Relaxed structures from a DFT study of the reaction C4H4N* + H* → pyrrole at a full inhibitor layer of pyrrole (bound by pyrrole + OH* → C4H4N* + H2O; 3.3 per nm²) on amorphous HfO2 with 6.7 OH per nm²

They can include metastable forms and reference structures, such as a clean host or a free molecule. Learned potentials proposed many of the starting structures, and made any amorphous part.

A slab (C12H21Hf28N3O59), relaxed in r2SCAN+rVV10 with the first 49 atoms held:
123
Lattice="11.0452 0 0 -0.3012 10.8186 0 0 0 32.5" pbc="T T F"
H 3.936 6.808 6
O 4.147 7.473 6.655
H 0.503 1.544 7.021
H 2.618 3.776 7.005
O 1.034 0.885 7.479
O 1.971 3.436 7.627
H 6.892 8.544 7.691
O 1.544 9.102 7.869
O 9.528 8.735 8.066
Hf 3.057 7.979 8.209
H 4.377 10.627 8.22
O 2.018 6.307 8.3
O 4.565 9.685 8.312
O 6.901 8.257 8.61
Hf -0.088 9.996 8.559
O 10.165 4.413 8.75
Hf 2.333 1.742 8.914
O 4.261 1.958 8.916
Hf 1.026 4.792 8.981
H 6.879 6.044 8.958
O 9.872 0.572 9.287
O 6.962 5.309 9.578
O 7.571 2.533 9.751
Hf 8.725 8.243 9.782
O 1.72 0.124 9.932
Hf 5.617 9.168 10.042
O 1.548 3.061 10.13
Hf 8.717 4.309 10.109
O 3.958 7.954 10.117
Hf 5.618 2.347 10.356
O 9.403 6.454 10.389
O 10.53 9.066 10.431
O 5.564 0.263 10.567
Hf 8.797 1.012 10.78
O 7.66 9.826 10.836
O 0.983 5.385 10.872
O 5.046 4.194 10.951
O 6.887 7.56 10.973
O 9.74 2.813 11.216
Hf 6.206 5.764 11.69
O 1.466 8.172 11.661
Hf 0.733 10.249 11.7
Hf -0.152 6.857 11.828
Hf 0.517 3.438 11.92
O 7.726 4.499 11.956
O 4.279 2.079 12.061
O 6.846 1.814 12.203
Hf 3.387 7.977 12.179
O 5.192 9.052 12.168
O 9.992 0.185 12.249
O 1.021 1.499 12.358
O 4.205 6.166 12.378
O 10.27 5.043 12.609
O 2.835 10.197 12.588
Hf 5.102 0.302 12.698
Hf 7.367 8.706 12.746
Hf 4.014 3.977 12.77
O 9.405 8.127 12.802
O 2.026 4.094 13.14
O 6.841 6.853 13.403
Hf 7.41 3.17 13.57
O 5.782 4.334 13.591
O 6.636 10.423 13.561
O 0.468 9.912 13.73
O 0.395 6.847 13.904
Hf 10.805 1.083 13.991
O -0.042 3.157 14.236
O 8.861 1.783 14.259
O 2.984 8.12 14.271
O 3.799 2.789 14.466
Hf 10.263 5.116 14.593
O 4.408 0.231 14.706
H 4.978 6.577 14.747
Hf 10.131 8.606 14.743
Hf 2.254 10.113 14.789
O 8.263 4.72 14.863
O 7.892 8.682 14.93
O 1.586 1.245 15.101
O 6.535 1.868 15.116
Hf 1.934 3.358 15.108
O 3.226 5.313 15.07
Hf 7.928 0.225 15.159
Hf 7.497 6.628 15.312
O 9.614 10.523 15.315
Hf 1.827 6.865 15.385
O 5.409 6.488 15.611
O 9.532 6.818 15.614
O 0.807 5.024 15.837
Hf 4.707 1.913 15.949
O 0.891 8.598 15.866
H 6.629 3.811 16.589
Hf 4.214 5.112 16.745
O 3.211 3.327 16.836
O 5.689 3.671 16.754
N 2.723 10.411 16.972
H 4.855 10.52 17.248
N 7.477 0.074 17.254
O 2.843 6.615 17.311
C 4.196 0.127 17.534
N 7.133 6.197 17.495
H 7.326 8.775 17.546
H 0.714 10.406 17.62
H 7.368 2.148 17.807
H 8.844 4.988 17.842
C 1.736 10.658 17.86
H 2.775 7.268 18.013
H 5.346 7.255 18.02
C 7.229 9.742 18.012
C 7.386 1.125 18.148
C 7.88 5.313 18.21
C 5.958 6.385 18.222
C 3.894 0.648 18.805
C 2.523 0.489 18.995
C 7.377 0.644 19.439
C 7.225 4.921 19.37
C 6.01 5.624 19.393
C 7.16 10.051 19.352
H 4.616 1.071 19.487
H 1.935 0.818 19.838
H 7.586 4.214 20.099
H 5.27 5.619 20.18
H 7.175 9.344 20.167
H 7.318 1.238 20.338
